Relaxed surfaces of B6N5O7H11 (P-1)

Miller indices refer to the conventional cell with roughly a = 15.1 Å, b = 7.0 Å, c = 5.2 Å, alpha = 65.7°, beta = 100.5°, gamma = 90.1°. A slab's termination, or an adsorbate's site, needn't be the most stable one. Unless it was free, the lattice is the bulk crystal's, which may come from another functional.

A (010) slab (24 B, 44 H, 20 N and 28 O atoms), relaxed in r2SCAN+rVV10:
116
Lattice="5.247 0 0 -2.5773 14.9061 0 0 0 23.1349" pbc="T T F"
H -0.155 3.559 6.484
O 4.59 2.727 6.592
H 0.261 6.06 6.58
H 0.709 8.554 6.607
H 4.75 1.103 6.727
O -0.213 5.218 6.731
H 1.181 11.044 6.655
H 1.678 13.523 6.734
O 0.23 7.714 6.759
O 0.689 10.208 6.783
O 4.26 0.273 6.923
O 1.183 12.693 6.891
B 3.317 2.973 7.048
B 3.719 5.474 7.083
B -1.086 7.981 7.106
B -0.622 10.485 7.142
B 2.936 0.562 7.19
B -0.137 12.981 7.207
O 2.504 1.876 7.295
N 2.871 4.319 7.25
N 3.299 6.838 7.262
N -1.494 9.348 7.287
N -1.016 11.853 7.342
N -0.528 14.359 7.353
H 1.902 4.458 7.502
H 2.327 7.009 7.482
H 2.782 9.525 7.505
H -1.979 12.039 7.586
H -1.492 14.561 7.577
H 1.831 3.394 9.536
H 1.358 0.874 9.612
H 2.314 5.912 9.593
H 2.769 8.428 9.618
H 3.198 10.976 9.624
N 0.394 1.075 9.842
N 0.868 3.583 9.779
N 1.341 6.089 9.805
N 1.795 8.598 9.832
O 2.596 13.56 9.843
N 2.223 11.117 9.854
B -0.001 2.455 9.962
B 0.473 4.952 9.969
B 0.934 7.455 9.993
B 1.376 9.961 10.018
B 2.173 14.872 9.993
B 1.774 12.462 10.051
O 3.436 0.261 10.297
O 3.933 2.747 10.306
O -0.834 5.232 10.342
O -0.377 7.723 10.357
O 0.062 10.216 10.379
H 3.438 1.926 10.504
H 3.924 4.399 10.504
H -0.857 6.885 10.524
H -0.412 9.374 10.539
O 0.486 12.707 10.462
H 0.357 14.338 10.462
H -0.016 11.875 10.578
H 2.686 3.032 12.557
H 3.082 5.532 12.596
H 3.526 8.021 12.611
H -1.254 10.507 12.631
H -0.768 12.98 12.631
H 2.313 0.568 12.673
O 2.184 2.2 12.673
O 2.608 4.69 12.756
O 3.047 7.183 12.777
O 3.504 9.674 12.793
O -1.264 12.159 12.829
O -0.767 14.645 12.838
B 0.497 0.034 13.142
B 0.896 2.444 13.084
B 1.294 4.945 13.117
B 1.735 7.451 13.142
B 2.196 9.954 13.166
B 2.671 12.451 13.173
O 0.073 1.346 13.292
N 0.446 3.789 13.281
N 0.874 6.308 13.303
N 1.328 8.817 13.33
N 2.275 13.831 13.293
N 1.802 11.323 13.356
H -0.528 3.93 13.511
H -0.099 6.478 13.517
H 0.355 8.994 13.542
H 1.312 14.032 13.523
H 0.839 11.512 13.599
H 4.648 2.868 15.549
H 4.162 0.345 15.558
H -0.112 5.381 15.63
H 0.768 10.448 15.633
H 0.343 7.898 15.653
N 3.198 0.547 15.782
N 3.685 3.053 15.793
N 4.164 5.558 15.848
O 0.165 13.031 15.84
B 2.807 1.925 15.928
N -0.63 8.068 15.873
N -0.201 10.587 15.884
B -0.266 14.344 15.944
B 3.292 4.421 15.993
B 3.755 6.925 16.029
B -1.05 9.432 16.051
B -0.647 11.933 16.087
O 1.486 2.213 16.244
O -1.591 14.633 16.212
H 0.992 1.384 16.401
O 1.981 4.698 16.352
O 2.439 7.192 16.376
O 2.882 9.689 16.404
H -2.08 13.803 16.408
H 1.489 3.862 16.48
H 1.961 6.352 16.528
O -1.92 12.179 16.543
H 2.409 8.846 16.555
H 2.824 11.347 16.651

A (010) slab (24 B, 44 H, 20 N and 28 O atoms), relaxed in r2SCAN+rVV10:
116
Lattice="5.247 0 0 -2.5773 14.9061 0 0 0 23.1793" pbc="T T F"
H 1.82 3.37 6.503
H 2.289 5.889 6.492
H 2.745 8.41 6.515
H 3.168 10.97 6.52
H 1.341 0.833 6.587
N 1.328 6.066 6.749
N 0.381 1.047 6.819
N 0.86 3.556 6.754
N 1.783 8.578 6.774
N 2.216 11.098 6.831
B 0.469 4.928 6.945
O 2.6 13.536 6.884
B -0.004 2.427 6.969
B 0.93 7.433 6.957
B 1.376 9.938 7.003
B 2.166 14.843 7.008
B 1.787 12.435 7.107
O 3.429 0.229 7.32
O 3.946 2.719 7.363
O -0.828 5.208 7.352
O -0.369 7.699 7.368
O 0.078 10.191 7.421
H 0.37 14.309 7.545
H 3.451 1.9 7.567
H 3.94 4.378 7.554
H -0.841 6.863 7.561
H -0.392 9.351 7.599
O 0.529 12.67 7.611
H 0.029 11.836 7.715
H 2.671 3.016 9.572
H 3.07 5.515 9.604
H 3.518 8.004 9.62
H 2.31 0.554 9.729
O 2.17 2.183 9.687
H -1.256 10.491 9.667
H -0.762 12.963 9.702
O 2.595 4.673 9.762
O 3.037 7.166 9.78
O 3.5 9.656 9.817
O -1.258 12.143 9.899
O -0.766 14.63 9.902
B 0.884 2.428 10.105
B 1.282 4.929 10.126
B 1.726 7.434 10.149
B 0.494 0.016 10.195
B 2.194 9.936 10.191
B 2.673 12.433 10.232
O 0.064 1.329 10.324
N 0.435 3.774 10.297
N 0.864 6.292 10.311
N 1.322 8.801 10.343
N 1.802 11.304 10.396
N 2.277 13.812 10.356
H -0.539 3.915 10.531
H -0.108 6.464 10.529
H 0.35 8.978 10.557
H 0.836 11.492 10.627
H 1.311 14.01 10.578
H 4.159 0.36 12.601
H 4.634 2.878 12.553
H -0.126 5.392 12.622
H 0.762 10.455 12.648
H 0.332 7.906 12.65
N 3.193 0.558 12.823
N 3.668 3.066 12.783
N 4.148 5.569 12.836
B 2.797 1.936 12.948
N -0.641 8.078 12.869
N -0.212 10.596 12.883
O 0.159 13.041 12.855
B 3.277 4.434 12.988
B 3.744 6.936 13.03
B -0.271 14.354 12.984
B -1.059 9.441 13.053
B -0.66 11.942 13.074
O 1.482 2.227 13.28
O -1.588 14.646 13.278
O 1.97 4.714 13.362
O 2.434 7.204 13.399
O 2.875 9.697 13.417
H -2.087 13.816 13.45
H 0.986 1.407 13.477
H 1.48 3.879 13.512
O -1.947 12.187 13.492
H 1.953 6.365 13.56
H 2.401 8.855 13.575
H 2.799 11.354 13.607
H 0.195 2.534 15.465
H 5.101 0.061 15.634
O 4.941 1.7 15.569
H 0.616 5.019 15.581
H 1.064 7.507 15.618
H 1.531 9.991 15.625
H 2.019 12.47 15.612
O 0.146 4.179 15.759
O 0.592 6.671 15.811
O 1.052 9.162 15.828
O 1.525 11.651 15.816
O 2.041 14.141 15.859
B 3.683 1.935 16.072
B 4.094 4.431 16.176
B -0.707 6.937 16.222
B -0.246 9.441 16.234
B 0.227 11.943 16.21
B 0.727 14.433 16.171
O 2.871 0.834 16.295
N 3.255 3.272 16.348
N 3.687 5.792 16.406
N -1.105 8.304 16.43
N -0.636 10.814 16.425
N -0.158 13.323 16.36
H -1.118 13.536 16.592
H 2.302 3.4 16.659
H 2.725 5.96 16.665
H 3.181 8.481 16.687
H -1.597 11 16.676
